Relaxed surfaces of Nb2O5 (C2)

Miller indices refer to the conventional cell with roughly a = 6.2 Å, b = 5.3 Å, c = 5.8 Å, beta = 118.6°. A slab's termination, or an adsorbate's site, needn't be the most stable one. Unless it was free, the lattice is the bulk crystal's, which may come from another functional.

A (100) slab (8 Nb and 20 O atoms), relaxed in r2SCAN with the first 12 atoms held:
28
Lattice="5.1518 0 0 0 5.7626 0 0 0 25.0784" pbc="T T F"
O 1.679 3.969 10.477
O 5.035 0.74 11.008
Nb 5.151 4.638 11.089
Nb 2.575 2.611 11.722
O 2.459 0.747 11.803
O 4.255 3.28 12.334
O 1.328 4.35 12.744
O 4.255 5.419 13.154
O 2.459 2.189 13.685
Nb 2.575 0.325 13.766
Nb 5.151 4.061 14.399
O 5.035 2.197 14.48
O 2.763 4.635 7.649
O 1.132 2.21 7.697
O 3.819 1.714 7.979
Nb 2.61 3.126 8.466
Nb 0.135 1.223 9.027
O 0.106 5.152 9.025
O 1.858 1.79 9.979
O 4.006 3.185 10.118
O 1.47 5.077 15.229
O 3.661 0.404 15.536
O 4.444 3.801 16.288
Nb 4.568 1.919 16.453
O 1.002 1.304 17.098
Nb 2.337 5.657 17.071
O 3.515 1.203 17.87
O 2.089 4.308 18.087

A (001) slab (6 Nb and 15 O atoms), relaxed in r2SCAN with the first 9 atoms held:
21
Lattice="3.988 0 0 -0.6603 3.9329 0 0 0 30.3532" pbc="T T F"
O 1.513 1.941 12.457
O 3.301 0.429 12.829
Nb 2.211 1.502 14.135
O -0.038 2.231 14.431
O 2.063 3.368 15.177
O 1.29 1.108 15.922
Nb 0.198 3.205 16.218
O 3.608 0.169 17.524
O 0.747 2.589 17.896
O -0.031 2.701 7.625
Nb 0.245 3.298 9.184
O 2.747 0.059 9.29
O 0.843 1.332 10.063
O 3.26 2.897 10.957
Nb 2.818 1.098 11.149
Nb -0.301 3.736 19.204
O 2.061 0.538 19.396
O 0.258 1.827 20.291
O 2.675 3.494 21.063
Nb 2.295 1.563 21.17
O 1.752 1.192 22.729

A (11-3) slab (12 Nb and 30 O atoms), relaxed in r2SCAN with the first 19 atoms held:
42
Lattice="3.988 0 0 -0.114 11.2339 0 0 0 25.4142" pbc="T T F"
O 1.087 1.554 10.928
O 1.197 7.564 10.938
Nb 1.235 3.689 11.017
O 3.527 10.959 11.018
O 2.974 2.905 11.081
O 2.324 5.236 11.698
Nb 2.436 8.953 11.699
O 0.536 4.054 12.712
O 0.312 9.278 12.702
Nb 0.574 0.179 12.79
O 2.867 7.449 12.791
O 2.199 10.628 12.855
O 1.664 1.726 13.472
Nb 1.775 5.443 13.473
O 3.864 0.544 14.486
O 3.64 5.768 14.476
O 2.207 3.938 14.565
O 1.539 7.118 14.629
Nb 3.788 7.903 14.564
O 0.185 4.761 6.317
O 0.272 10.859 6.971
O 2.013 8.816 7.685
Nb 1.935 10.727 7.653
Nb 0.09 5.203 7.957
O 2.937 1.331 8.282
O 2.129 5.652 8.351
O 0.09 7.1 8.523
Nb 2.008 7.53 9.111
O 0.509 3.857 9.249
O 1.571 10.805 9.43
O 3.149 8.783 9.987
Nb 2.899 1.161 10.105
O 1.082 9.477 15.135
Nb 1.116 1.868 15.408
O 3.049 2.21 16.045
Nb 3.161 4.278 16.278
O 3.44 8.121 16.335
O 0.989 3.619 16.536
O 1.006 0.486 16.696
Nb 0.591 9.814 16.872
O 2.824 5.398 17.518
O 2.085 9.609 17.769

A (010) slab (16 Nb and 40 O atoms), relaxed in r2SCAN with the first 22 atoms held:
56
Lattice="-2.8628 5.3541 0 -8.6623 -5.3541 0 0 0 25.0836" pbc="T T F"
O -9.373 -1.736 10.746
O -3.61 -1.736 10.746
O -7.915 1.736 10.746
O -2.153 1.736 10.746
Nb -8.951 -3.699 10.862
Nb -5.474 -1.655 10.862
Nb -6.051 1.655 10.862
Nb -2.575 3.699 10.862
O -5.763 0 12.191
O 0 0 12.191
O -8.282 -3.087 12.542
O -6.143 -2.267 12.542
O -5.382 2.267 12.542
O -3.243 3.087 12.542
O -9.365 -0.941 13.322
O -3.602 -0.941 13.322
O -7.923 0.941 13.322
O -2.16 0.941 13.322
Nb -7.501 -1.022 13.438
Nb -1.738 -1.022 13.438
Nb -9.787 1.022 13.438
Nb -4.024 1.022 13.438
O -7.492 -2.357 7.058
O -4.033 2.357 7.058
O -10.546 -0.757 7.345
O -0.979 0.757 7.345
O -3.022 -0.612 7.846
O -8.503 0.612 7.846
Nb -7.605 -4.284 7.945
Nb -3.921 4.284 7.945
Nb -8.268 -1.215 8.285
Nb -3.257 1.215 8.285
O -8.791 -2.999 8.957
O -2.735 2.999 8.957
O -6.758 -1.131 9.528
O -4.767 1.131 9.528
O -1.143 -0.592 9.85
O -10.382 0.592 9.85
O -7.713 -2.846 14.665
O -3.812 2.846 14.665
O -6.467 -0.935 15.062
O -5.058 0.935 15.062
O -1.285 -0.313 15.193
O -10.24 0.313 15.193
Nb -8.363 -3.737 16.305
Nb -3.162 3.737 16.305
O -3.756 -1.661 16.45
O -7.769 1.661 16.45
O -9.854 -1.973 16.466
O -1.671 1.973 16.466
Nb -5.611 -1.668 16.571
Nb -5.914 1.668 16.571
O -7.156 -2.702 17.309
O 0 0 17.329
O -4.369 2.702 17.309
O -5.763 0 17.55
